Relaxed structures: Cs2Zn3N2Se

In Cs2Zn3N2Se, every Zn atom was replaced by Mg, Mn or Cd. Each began in the structure of Cs2Zn3N2Se, and the atoms and the lattice relaxed within its symmetry.

Cs2Zn3N2Se (P6/mmm), unstable to distortion according to a learned potential, relaxed in PBE (Quantum ESPRESSO) (doubtful):
{"group": "P6/mmm", "cell": {"a": 6.315, "c": 7.088}, "sites": [["Cs", "2d", "1/3", "2/3", 0.5], ["N", "2c", "1/3", "2/3", 0], ["Se", "1b", 0, 0, 0.5], ["Zn", "3f", 0, 0.5, 0]]}

Cs2Cd3N2Se (P6/mmm), held on the lattice of Cs2Zn3N2Se, relaxed in PBE (Quantum ESPRESSO) (doubtful):
{"group": "P6/mmm", "cell": {"a": 6.315, "c": 7.088}, "sites": [["Cd", "3f", 0, 0.5, 0], ["Cs", "2d", "1/3", "2/3", 0.5], ["N", "2c", "1/3", "2/3", 0], ["Se", "1b", 0, 0, 0.5]]}
